Relaxed structures from a DFT study of an adlayer of RhCp on Rh(211)

They can include metastable forms and reference structures, such as a clean host or a free molecule. Learned potentials proposed many of the starting structures, and made any amorphous part.

A slab (C35H35Rh127), relaxed in rev-vdW-DF2 with the first 60 atoms held:
197
Lattice="13.4753 0 0 -2.6951 13.2031 0 0 0 27.5" pbc="T T F"
Rh 6.738 0 6
Rh -0.27 1.32 6
Rh 6.199 2.641 6
Rh -0.808 3.961 6
Rh 5.66 5.281 6
Rh -1.347 6.601 6
Rh 5.121 7.922 6
Rh -1.887 9.242 6
Rh 4.582 10.562 6
Rh -2.426 11.883 6
Rh 2.156 0.44 6.778
Rh 8.624 1.76 6.778
Rh 1.617 3.081 6.778
Rh 8.085 4.401 6.778
Rh 1.078 5.721 6.778
Rh 7.546 7.042 6.778
Rh 0.539 8.362 6.778
Rh 7.007 9.682 6.778
Rh 0 11.002 6.778
Rh 6.468 12.323 6.778
Rh 11.05 0.88 7.556
Rh 4.043 2.2 7.556
Rh 10.511 3.521 7.556
Rh 3.504 4.841 7.556
Rh 9.972 6.161 7.556
Rh 2.965 7.482 7.556
Rh 9.433 8.802 7.556
Rh 2.426 10.122 7.556
Rh 8.894 11.443 7.556
Rh 1.887 12.763 7.556
Rh 0 0 8.334
Rh 6.468 1.32 8.334
Rh -0.539 2.641 8.334
Rh 5.929 3.961 8.334
Rh -1.078 5.281 8.334
Rh 5.39 6.601 8.334
Rh -1.617 7.922 8.334
Rh 4.851 9.242 8.334
Rh -2.156 10.562 8.334
Rh 4.312 11.883 8.334
Rh 8.894 0.44 9.112
Rh 1.887 1.76 9.112
Rh 8.355 3.081 9.112
Rh 1.347 4.401 9.112
Rh 7.816 5.721 9.112
Rh 0.808 7.042 9.112
Rh 7.277 8.362 9.112
Rh 0.27 9.682 9.112
Rh 6.738 11.002 9.112
Rh -0.269 12.323 9.112
Rh 4.312 0.88 9.89
Rh 10.78 2.2 9.89
Rh 3.773 3.521 9.89
Rh 10.241 4.841 9.89
Rh 3.234 6.161 9.89
Rh 9.702 7.482 9.89
Rh 2.695 8.802 9.89
Rh 9.163 10.122 9.89
Rh 2.156 11.443 9.89
Rh 8.624 12.763 9.89
Rh 13.182 1.306 10.629
Rh 6.18 2.646 10.644
Rh 12.652 3.962 10.626
Rh 5.641 5.288 10.643
Rh 12.102 6.602 10.65
Rh 11.572 9.246 10.646
Rh 4.569 10.564 10.649
Rh 11.031 11.876 10.639
Rh 5.098 7.915 10.65
Rh 4.027 13.197 10.652
Rh 2.127 0.425 11.411
Rh 8.593 1.761 11.41
Rh 1.582 3.072 11.406
Rh 8.048 4.404 11.409
Rh 1.059 5.719 11.404
Rh 7.524 7.038 11.41
Rh 0.52 8.359 11.409
Rh 6.975 9.675 11.443
Rh -0.016 10.994 11.408
Rh 6.45 12.313 11.412
Rh 11.049 0.882 12.163
Rh 4.03 2.173 12.198
Rh 10.497 3.515 12.192
Rh 3.488 4.842 12.2
Rh 9.966 6.161 12.184
Rh 2.964 7.494 12.195
Rh 9.409 8.784 12.217
Rh 2.405 10.114 12.23
Rh 8.877 11.435 12.203
Rh 1.901 12.755 12.196
Rh 0.009 -0.001 13.023
Rh 6.509 1.345 13.028
Rh -0.533 2.639 12.998
Rh 5.917 3.985 13.022
Rh -1.074 5.288 12.965
Rh 5.389 6.608 13.006
Rh -1.595 7.924 13.021
Rh 4.828 9.265 13.032
Rh 11.308 10.582 13.018
Rh 4.322 11.893 12.979
Rh 8.928 0.452 13.7
Rh 1.885 1.744 13.723
Rh 8.351 3.104 13.721
Rh 1.313 4.38 13.749
Rh 7.814 5.746 13.709
Rh 0.801 7.038 13.674
Rh -0.272 12.312 13.693
Rh 7.234 8.355 13.817
Rh 0.237 9.673 13.757
Rh 6.729 11.019 13.856
Rh 10.78 2.19 14.443
Rh 3.725 3.487 14.409
Rh 8.576 12.769 14.438
Rh 4.342 0.932 14.451
Rh 10.196 4.856 14.498
Rh 3.169 6.098 14.503
Rh 9.689 7.494 14.468
Rh 9.143 10.121 14.482
Rh 2.094 11.371 14.54
Rh 2.664 8.76 14.578
Rh 12.598 3.963 15.208
Rh 11.537 9.271 15.234
Rh 13.167 1.32 15.337
Rh 6.142 2.796 15.342
Rh 5.063 7.897 15.299
Rh 4.543 10.606 15.342
H 7.47 0.29 15.568
H -0.739 6.554 15.701
C 4.146 12.729 16.02
C 2.662 12.79 15.967
Rh 7.017 9.556 16.129
H -1.576 12.132 16.073
H 4.838 0.577 16.233
C 12.142 5.791 16.199
H 8.877 3.606 16.288
C 10.674 5.949 16.272
H 10.348 7.033 16.267
H 6.823 5.391 16.396
H 1.073 6.34 16.369
C 2.107 6.668 16.367
C -1.975 13.023 16.545
H 2.457 1.249 16.562
C 7.87 3.409 16.643
C 3.214 5.789 16.611
H -0.123 8.13 16.627
C 2.513 8.056 16.617
H -0.259 10.762 16.611
C 6.792 4.354 16.733
C 2.22 11.631 16.728
C 1.412 1.046 16.792
H 3.093 4.729 16.841
C 4.344 6.616 17.03
H 9.399 12.384 17.018
C 10.152 13.165 17.019
C 3.905 7.97 17.105
H 1.807 8.77 17.051
C 4.547 11.847 17.062
C 7.436 2.176 17.205
C -0.92 4.905 17.238
C -0.883 8.696 17.158
C -0.904 10.13 17.215
H 9.752 10.237 17.183
H 1.245 11.541 17.201
H 8.055 1.292 17.311
C 5.684 3.668 17.333
C 3.402 11.036 17.334
C 0.484 1.962 17.375
H 8.971 7.659 17.356
C 12.695 1.299 17.513
C 10.27 5.189 17.458
C 8.762 9.896 17.478
C 6.088 2.326 17.617
H 4.723 4.088 17.599
H 5.21 6.22 17.551
C 8.361 8.523 17.587
H 5.494 11.875 17.587
H 0.717 2.969 17.701
H 0.087 4.861 17.657
H 4.351 8.698 17.77
H 11.788 1.732 17.927
H 9.258 5.15 17.856
C 7.675 10.705 17.943
C 11.365 4.551 17.993
H 7.663 11.79 18.016
H 5.475 1.567 18.099
C 7.041 8.486 18.112
H 3.337 10.282 18.115
H 6.475 7.591 18.348
C -1.611 8.216 18.293
C 6.615 9.831 18.332
C -1.63 10.502 18.374
H 11.692 7.172 18.546
H -1.836 11.518 18.705
H 5.668 10.131 18.771
H 11.353 3.906 18.872
C 11.428 9.322 19.031
H 10.83 9.283 19.941

A slab (C35H35Rh127), relaxed in rev-vdW-DF2 with the first 60 atoms held:
197
Lattice="13.4753 0 0 -2.6951 13.2031 0 0 0 27.5" pbc="T T F"
Rh 6.738 0 6
Rh -0.27 1.32 6
Rh 6.199 2.641 6
Rh -0.808 3.961 6
Rh 5.66 5.281 6
Rh -1.347 6.601 6
Rh 5.121 7.922 6
Rh -1.887 9.242 6
Rh 4.582 10.562 6
Rh -2.426 11.883 6
Rh 2.156 0.44 6.778
Rh 8.624 1.76 6.778
Rh 1.617 3.081 6.778
Rh 8.085 4.401 6.778
Rh 1.078 5.721 6.778
Rh 7.546 7.042 6.778
Rh 0.539 8.362 6.778
Rh 7.007 9.682 6.778
Rh 0 11.002 6.778
Rh 6.468 12.323 6.778
Rh 11.05 0.88 7.556
Rh 4.043 2.2 7.556
Rh 10.511 3.521 7.556
Rh 3.504 4.841 7.556
Rh 9.972 6.161 7.556
Rh 2.965 7.482 7.556
Rh 9.433 8.802 7.556
Rh 2.426 10.122 7.556
Rh 8.894 11.443 7.556
Rh 1.887 12.763 7.556
Rh 0 0 8.334
Rh 6.468 1.32 8.334
Rh -0.539 2.641 8.334
Rh 5.929 3.961 8.334
Rh -1.078 5.281 8.334
Rh 5.39 6.601 8.334
Rh -1.617 7.922 8.334
Rh 4.851 9.242 8.334
Rh -2.156 10.562 8.334
Rh 4.312 11.883 8.334
Rh 8.894 0.44 9.112
Rh 1.887 1.76 9.112
Rh 8.355 3.081 9.112
Rh 1.347 4.401 9.112
Rh 7.816 5.721 9.112
Rh 0.808 7.042 9.112
Rh 7.277 8.362 9.112
Rh 0.27 9.682 9.112
Rh 6.738 11.002 9.112
Rh -0.269 12.323 9.112
Rh 4.312 0.88 9.89
Rh 10.78 2.2 9.89
Rh 3.773 3.521 9.89
Rh 10.241 4.841 9.89
Rh 3.234 6.161 9.89
Rh 9.702 7.482 9.89
Rh 2.695 8.802 9.89
Rh 9.163 10.122 9.89
Rh 2.156 11.443 9.89
Rh 8.624 12.763 9.89
Rh 13.181 1.308 10.63
Rh 6.18 2.644 10.648
Rh 12.652 3.965 10.628
Rh 5.641 5.286 10.642
Rh 5.1 7.91 10.646
Rh 11.571 9.247 10.645
Rh 4.572 10.564 10.645
Rh 11.03 11.879 10.638
Rh 12.102 6.604 10.651
Rh 4.025 13.196 10.655
Rh 2.125 0.431 11.408
Rh 8.59 1.759 11.413
Rh 1.581 3.078 11.408
Rh 8.047 4.403 11.412
Rh 1.061 5.724 11.408
Rh 7.523 7.037 11.411
Rh 0.519 8.358 11.407
Rh 6.978 9.674 11.438
Rh -0.019 10.996 11.402
Rh 6.444 12.314 11.416
Rh 11.046 0.884 12.162
Rh 4.03 2.18 12.206
Rh 10.494 3.516 12.191
Rh 3.487 4.846 12.21
Rh 9.966 6.161 12.181
Rh 2.968 7.495 12.191
Rh 9.411 8.782 12.219
Rh 2.41 10.11 12.205
Rh 8.871 11.436 12.204
Rh 1.898 12.752 12.192
Rh 0.004 0.002 13.022
Rh 6.505 1.332 13.043
Rh -0.533 2.644 13
Rh 5.917 3.981 13.027
Rh -1.073 5.293 12.967
Rh 5.39 6.602 13.01
Rh -1.586 7.934 13.022
Rh 4.836 9.254 13.012
Rh 11.307 10.584 13.008
Rh 4.322 11.883 12.995
Rh 8.921 0.454 13.71
Rh 1.881 1.753 13.723
Rh 8.345 3.1 13.725
Rh 7.812 5.746 13.712
Rh 0.81 7.051 13.68
Rh 0.254 9.688 13.749
Rh -0.291 12.316 13.692
Rh 1.313 4.392 13.758
Rh 7.244 8.353 13.819
Rh 6.733 11.022 13.85
Rh 4.311 0.902 14.443
Rh 10.777 2.191 14.442
Rh 3.721 3.495 14.418
Rh 8.577 12.773 14.437
Rh 10.189 4.851 14.489
Rh 3.171 6.118 14.526
Rh 9.704 7.495 14.471
Rh 9.151 10.125 14.478
Rh 2.061 11.418 14.509
Rh 2.688 8.804 14.555
Rh 12.586 3.967 15.211
Rh 11.556 9.296 15.232
Rh 13.166 1.325 15.334
Rh 6.126 2.746 15.331
Rh 5.08 7.905 15.302
Rh 4.555 10.591 15.288
H 7.254 0.038 15.636
H -0.699 6.537 15.721
Rh 7.02 9.578 16.127
H -1.679 12.098 16.134
C 3.949 12.495 16.142
H 4.767 0.492 16.207
C 12.137 5.795 16.194
C 10.673 6.008 16.21
H 10.411 7.117 16.215
C 2.473 12.616 16.179
H 8.868 3.51 16.311
H 6.839 5.331 16.425
H 1.089 6.421 16.401
C 2.118 6.768 16.383
H 2.476 1.161 16.512
C 7.851 3.324 16.645
H -0.093 8.117 16.612
C 2.508 8.168 16.606
H -0.173 10.748 16.603
C -2.026 13.025 16.578
C 6.79 4.289 16.744
C 3.234 5.91 16.654
C 1.426 1.02 16.765
H 3.12 4.858 16.916
H 1.806 8.899 17.019
C 12.816 0.051 17.075
C 4.352 6.758 17.072
C 3.896 8.114 17.101
C -0.845 8.692 17.139
H 9.728 10.41 17.149
H 9.325 12.519 17.12
H 7.966 1.176 17.242
C 7.378 2.084 17.163
C -0.858 10.127 17.177
C 4.359 11.701 17.249
C 0.557 2.005 17.325
C 5.663 3.62 17.323
C -1 4.902 17.253
H 9.112 7.798 17.324
C 10.193 5.264 17.376
C 2.06 11.88 17.38
C 12.742 1.41 17.519
C 8.763 10.014 17.454
C 6.03 2.26 17.575
H 0.849 3.013 17.597
H 4.711 4.065 17.584
H 5.206 6.369 17.622
C 8.449 8.618 17.563
H -0.014 4.823 17.714
H 9.163 5.261 17.727
H 4.312 8.897 17.725
H 5.356 11.74 17.67
H 1.04 11.808 17.747
H 11.866 1.899 17.935
C 7.634 10.752 17.937
H 5.4 1.504 18.038
C 11.243 4.592 17.958
C 3.168 11.336 17.989
H 7.55 11.834 18.012
C 7.144 8.495 18.108
H 6.639 7.565 18.349
C -1.588 8.225 18.268
C 6.641 9.809 18.343
C -1.597 10.511 18.33
H 11.706 7.185 18.528
H -1.798 11.529 18.655
H 11.17 3.95 18.837
H 5.686 10.046 18.802
H 3.144 10.726 18.894
C 11.448 9.341 18.992
H 10.839 9.314 19.895

A slab (C40H40Rh128), relaxed in rev-vdW-DF2 with the first 60 atoms held:
208
Lattice="13.4753 0 0 -2.6951 13.2031 0 0 0 27.5" pbc="T T F"
Rh 6.738 0 6
Rh -0.27 1.32 6
Rh 6.199 2.641 6
Rh -0.808 3.961 6
Rh 5.66 5.281 6
Rh -1.347 6.601 6
Rh 5.121 7.922 6
Rh -1.887 9.242 6
Rh 4.582 10.562 6
Rh -2.426 11.883 6
Rh 2.156 0.44 6.778
Rh 8.624 1.76 6.778
Rh 1.617 3.081 6.778
Rh 8.085 4.401 6.778
Rh 1.078 5.721 6.778
Rh 7.546 7.042 6.778
Rh 0.539 8.362 6.778
Rh 7.007 9.682 6.778
Rh 0 11.002 6.778
Rh 6.468 12.323 6.778
Rh 11.05 0.88 7.556
Rh 4.043 2.2 7.556
Rh 10.511 3.521 7.556
Rh 3.504 4.841 7.556
Rh 9.972 6.161 7.556
Rh 2.965 7.482 7.556
Rh 9.433 8.802 7.556
Rh 2.426 10.122 7.556
Rh 8.894 11.443 7.556
Rh 1.887 12.763 7.556
Rh 0 0 8.334
Rh 6.468 1.32 8.334
Rh -0.539 2.641 8.334
Rh 5.929 3.961 8.334
Rh -1.078 5.281 8.334
Rh 5.39 6.601 8.334
Rh -1.617 7.922 8.334
Rh 4.851 9.242 8.334
Rh -2.156 10.562 8.334
Rh 4.312 11.883 8.334
Rh 8.894 0.44 9.112
Rh 1.887 1.76 9.112
Rh 8.355 3.081 9.112
Rh 1.347 4.401 9.112
Rh 7.816 5.721 9.112
Rh 0.808 7.042 9.112
Rh 7.277 8.362 9.112
Rh 0.27 9.682 9.112
Rh 6.738 11.002 9.112
Rh -0.269 12.323 9.112
Rh 4.312 0.88 9.89
Rh 10.78 2.2 9.89
Rh 3.773 3.521 9.89
Rh 10.241 4.841 9.89
Rh 3.234 6.161 9.89
Rh 9.702 7.482 9.89
Rh 2.695 8.802 9.89
Rh 9.163 10.122 9.89
Rh 2.156 11.443 9.89
Rh 8.624 12.763 9.89
Rh 13.185 1.302 10.632
Rh 12.649 3.964 10.634
Rh 5.645 5.277 10.641
Rh 12.109 6.602 10.641
Rh 5.098 7.908 10.636
Rh 4.565 10.565 10.642
Rh 11.038 11.879 10.637
Rh 6.714 0.001 10.66
Rh 6.182 2.643 10.66
Rh 11.578 9.248 10.653
Rh 2.139 0.444 11.425
Rh 8.59 1.759 11.428
Rh 1.589 3.071 11.422
Rh 8.056 4.393 11.419
Rh 1.059 5.72 11.415
Rh 7.526 7.039 11.409
Rh 0.517 8.364 11.419
Rh 6.981 9.677 11.413
Rh -0.015 11.007 11.419
Rh 6.444 12.32 11.415
Rh 11.048 0.893 12.184
Rh 4.03 2.197 12.2
Rh 10.486 3.516 12.203
Rh 3.476 4.854 12.199
Rh 9.979 6.164 12.189
Rh 2.965 7.497 12.19
Rh 9.435 8.786 12.188
Rh 2.413 10.12 12.22
Rh 8.874 11.443 12.203
Rh 1.895 12.767 12.211
Rh 12.922 2.65 12.98
Rh -1.074 5.303 12.969
Rh 5.392 6.581 12.973
Rh 4.835 9.252 12.989
Rh 11.303 10.575 13.032
Rh 4.312 11.894 12.992
Rh -2.688 13.183 12.979
Rh 6.471 1.331 13.093
Rh 5.9 3.973 13.05
Rh -1.573 7.938 13.059
Rh 8.893 0.443 13.688
Rh 7.808 5.734 13.691
Rh 0.822 7.055 13.692
Rh 7.277 8.331 13.741
Rh 0.295 9.7 13.741
Rh -0.272 12.338 13.713
Rh 1.846 1.753 13.81
Rh 8.361 3.093 13.754
Rh 1.309 4.394 13.755
Rh 6.729 11.017 13.791
Rh 3.692 3.507 14.45
Rh 9.704 7.502 14.446
Rh 9.101 10.085 14.444
Rh 4.252 0.921 14.497
Rh 10.787 2.195 14.536
Rh 10.234 4.887 14.502
Rh 3.215 6.126 14.503
Rh 2.154 11.473 14.53
Rh 8.61 12.729 14.512
Rh 2.712 8.79 14.567
Rh 12.64 3.968 15.22
Rh 13.176 1.302 15.253
Rh 5.135 7.892 15.261
Rh 11.495 9.327 15.326
Rh 4.61 10.567 15.291
Rh 6.012 2.763 15.425
H -0.722 6.565 15.738
H 4.488 13.179 15.808
H 8.97 3.621 15.929
Rh 6.989 9.523 15.965
H 0.779 10.186 16.15
H 6.968 5.428 16.203
C 12.175 5.791 16.244
H -1.276 11.941 16.196
C 7.974 3.415 16.335
C 10.699 5.908 16.334
H 10.273 6.952 16.308
C 4.023 12.354 16.346
H 4.687 0.049 16.45
C 10.281 0.164 16.375
H 1.229 6.39 16.427
C 2.256 6.747 16.416
H 6.562 13.001 16.357
C -0.218 9.981 16.532
C 2.56 12.291 16.492
C 10.664 1.566 16.596
C 6.964 4.404 16.58
C 3.396 5.909 16.634
C 2.639 8.15 16.639
C -1.283 10.938 16.622
C 8.714 12.526 16.637
Rh 3.535 2.209 16.658
H 3.352 4.835 16.807
H 8.62 11.466 16.856
C 7.585 2.211 17.006
C 4.507 6.76 17.034
C 12.521 0.176 17.052
H 8.142 1.286 17.051
C 12.048 1.522 17.085
H 9.988 2.289 17.053
H 0.749 2.406 17.093
C 4.043 8.105 17.099
C -0.667 8.764 17.134
H 1.956 8.861 17.106
C -0.855 4.916 17.283
H -0.086 7.858 17.258
C 11.106 10.307 17.302
C 5.976 3.81 17.415
H 9.014 9.139 17.354
C 4.608 11.537 17.361
C 10.33 5.142 17.526
H 5.402 6.409 17.537
H -0.753 13.168 17.533
C 11.486 8.963 17.607
H 10.179 10.777 17.599
H 10.677 13.014 17.622
C 1.64 2.207 17.681
H 12.438 2.294 17.74
C 6.371 2.45 17.68
H 0.166 4.836 17.656
H 7.786 6.817 17.714
H 4.502 8.868 17.722
C 2.326 11.475 17.682
H 5.646 11.547 17.686
H 5.124 4.322 17.84
C 8.014 9.054 17.781
C 2.276 0.928 17.893
H 9.322 5.066 17.928
C 11.452 4.559 18.066
H 10.882 8.232 18.14
H 1.347 11.263 18.109
C 7.498 7.756 18.179
C 3.526 11.04 18.187
H 5.882 1.734 18.328
C 2.405 3.199 18.366
H 2.178 4.259 18.431
C 3.44 1.147 18.677
C 7.44 10.019 18.706
H 7.673 11.081 18.753
C 3.525 2.55 18.944
H 4.148 0.385 18.996
H 11.463 3.925 18.954
H 3.658 10.416 19.072
C 6.646 7.935 19.256
H 4.312 3.037 19.516
C 6.601 9.333 19.573
H 6.093 7.156 19.779
H 6.016 9.778 20.377

A slab (C40H40Rh128), relaxed in rev-vdW-DF2 with the first 60 atoms held:
208
Lattice="13.4753 0 0 -2.6951 13.2031 0 0 0 27.5" pbc="T T F"
Rh 6.738 0 6
Rh -0.27 1.32 6
Rh 6.199 2.641 6
Rh -0.808 3.961 6
Rh 5.66 5.281 6
Rh -1.347 6.601 6
Rh 5.121 7.922 6
Rh -1.887 9.242 6
Rh 4.582 10.562 6
Rh -2.426 11.883 6
Rh 2.156 0.44 6.778
Rh 8.624 1.76 6.778
Rh 1.617 3.081 6.778
Rh 8.085 4.401 6.778
Rh 1.078 5.721 6.778
Rh 7.546 7.042 6.778
Rh 0.539 8.362 6.778
Rh 7.007 9.682 6.778
Rh 0 11.002 6.778
Rh 6.468 12.323 6.778
Rh 11.05 0.88 7.556
Rh 4.043 2.2 7.556
Rh 10.511 3.521 7.556
Rh 3.504 4.841 7.556
Rh 9.972 6.161 7.556
Rh 2.965 7.482 7.556
Rh 9.433 8.802 7.556
Rh 2.426 10.122 7.556
Rh 8.894 11.443 7.556
Rh 1.887 12.763 7.556
Rh 0 0 8.334
Rh 6.468 1.32 8.334
Rh -0.539 2.641 8.334
Rh 5.929 3.961 8.334
Rh -1.078 5.281 8.334
Rh 5.39 6.601 8.334
Rh -1.617 7.922 8.334
Rh 4.851 9.242 8.334
Rh -2.156 10.562 8.334
Rh 4.312 11.883 8.334
Rh 8.894 0.44 9.112
Rh 1.887 1.76 9.112
Rh 8.355 3.081 9.112
Rh 1.347 4.401 9.112
Rh 7.816 5.721 9.112
Rh 0.808 7.042 9.112
Rh 7.277 8.362 9.112
Rh 0.27 9.682 9.112
Rh 6.738 11.002 9.112
Rh -0.269 12.323 9.112
Rh 4.312 0.88 9.89
Rh 10.78 2.2 9.89
Rh 3.773 3.521 9.89
Rh 10.241 4.841 9.89
Rh 3.234 6.161 9.89
Rh 9.702 7.482 9.89
Rh 2.695 8.802 9.89
Rh 9.163 10.122 9.89
Rh 2.156 11.443 9.89
Rh 8.624 12.763 9.89
Rh 6.718 -0.001 10.649
Rh 13.182 1.306 10.638
Rh 12.651 3.962 10.64
Rh 5.642 5.28 10.637
Rh 12.109 6.601 10.649
Rh 5.097 7.907 10.638
Rh 4.566 10.564 10.64
Rh 11.033 11.881 10.637
Rh 6.184 2.646 10.654
Rh 11.574 9.247 10.654
Rh 2.135 0.437 11.414
Rh 8.598 1.758 11.419
Rh 1.59 3.074 11.416
Rh 8.064 4.4 11.412
Rh 1.056 5.717 11.417
Rh 7.525 7.038 11.414
Rh 0.513 8.359 11.419
Rh 6.98 9.676 11.416
Rh -0.021 11.001 11.412
Rh 6.446 12.319 11.417
Rh 11.051 0.897 12.19
Rh 4.041 2.179 12.201
Rh 10.496 3.513 12.21
Rh 3.479 4.844 12.211
Rh 9.98 6.161 12.199
Rh 2.966 7.498 12.19
Rh 9.431 8.781 12.201
Rh 2.411 10.114 12.21
Rh 8.869 11.446 12.211
Rh 1.895 12.762 12.199
Rh 12.917 2.648 12.994
Rh 5.908 3.974 13.033
Rh -1.079 5.294 12.982
Rh 5.388 6.581 12.982
Rh 4.832 9.249 12.994
Rh 11.298 10.576 13.033
Rh 4.311 11.895 12.982
Rh 10.778 13.183 12.982
Rh 6.506 1.339 13.062
Rh -1.579 7.941 13.062
Rh 8.903 0.446 13.69
Rh 8.367 3.098 13.736
Rh 7.795 5.733 13.701
Rh 0.818 7.048 13.69
Rh 0.282 9.699 13.736
Rh -0.29 12.335 13.701
Rh 1.879 1.73 13.752
Rh 1.324 4.411 13.794
Rh 7.269 8.332 13.752
Rh 6.714 11.013 13.794
Rh 4.318 0.901 14.463
Rh 3.702 3.487 14.45
Rh 10.211 4.863 14.506
Rh 3.218 6.138 14.516
Rh 9.708 7.502 14.463
Rh 9.092 10.089 14.45
Rh 2.126 11.464 14.506
Rh 8.608 12.74 14.516
Rh 10.782 2.201 14.558
Rh 2.697 8.803 14.558
Rh 13.198 1.299 15.281
Rh 6.106 2.773 15.341
Rh 12.643 3.99 15.284
Rh 5.112 7.901 15.282
Rh 11.496 9.374 15.341
Rh 4.558 10.591 15.284
H 7.302 0.005 15.735
H -0.784 6.606 15.735
Rh 1.556 2.946 15.965
Rh 6.946 9.547 15.965
H 8.855 3.59 16.197
C 12.092 5.845 16.234
H 0.769 10.192 16.197
C 4.008 12.446 16.234
H 4.832 0.453 16.279
H 6.857 5.405 16.308
C 10.616 5.986 16.281
H 10.221 7.054 16.279
H -1.228 12.007 16.308
C 2.531 12.588 16.28
C 10.275 0.229 16.403
H 1.157 6.489 16.394
C 2.189 6.83 16.403
H 6.547 13.091 16.395
C 10.688 1.618 16.638
C 7.854 3.4 16.575
C 3.3 5.962 16.646
C 2.602 8.219 16.638
C -0.231 10.002 16.575
C 8.69 12.563 16.646
C 6.81 4.377 16.67
C -1.276 10.979 16.67
H 3.183 4.903 16.861
H 8.574 11.504 16.86
C 12.516 0.183 17.06
C 12.086 1.544 17.109
H 10.017 2.342 17.1
C 4.431 6.785 17.06
C 4 8.145 17.109
H 1.931 8.944 17.099
C 7.381 2.183 17.156
C -0.704 8.784 17.156
H 7.947 1.268 17.283
C 5.702 3.752 17.317
C -0.982 4.988 17.305
H -0.138 7.87 17.282
C 11.092 10.353 17.317
C 4.409 11.589 17.304
H 3.574 2.654 17.412
H 8.965 9.253 17.411
C 10.204 5.243 17.476
C 2.119 11.845 17.476
C 6.054 2.397 17.609
H 4.78 4.236 17.607
H 5.303 6.407 17.584
C 11.444 8.998 17.609
H 10.17 10.836 17.607
H 10.693 13.008 17.584
H 2.355 0.318 17.745
H 12.551 2.301 17.737
H 0.022 4.893 17.717
H 7.743 6.919 17.747
H 4.465 8.903 17.737
H 5.412 11.494 17.717
C 2.561 2.56 17.801
C 7.951 9.16 17.8
H 9.187 5.198 17.857
H 1.102 11.8 17.857
C 11.299 4.643 18.049
C 3.214 11.244 18.049
H 5.431 1.67 18.127
H 10.822 8.271 18.127
C 2.038 1.259 18.187
C 7.427 7.861 18.188
C 1.932 3.528 18.684
H 2.15 4.593 18.728
C 7.323 10.13 18.683
H 7.542 11.195 18.725
H 11.283 4.011 18.938
H 3.197 10.613 18.937
C 1.144 1.44 19.231
C 6.533 8.044 19.231
C 1.068 2.839 19.527
C 6.459 9.443 19.526
H 0.582 0.66 19.742
H 5.97 7.264 19.743
H 0.443 3.286 20.3
H 5.833 9.892 20.298
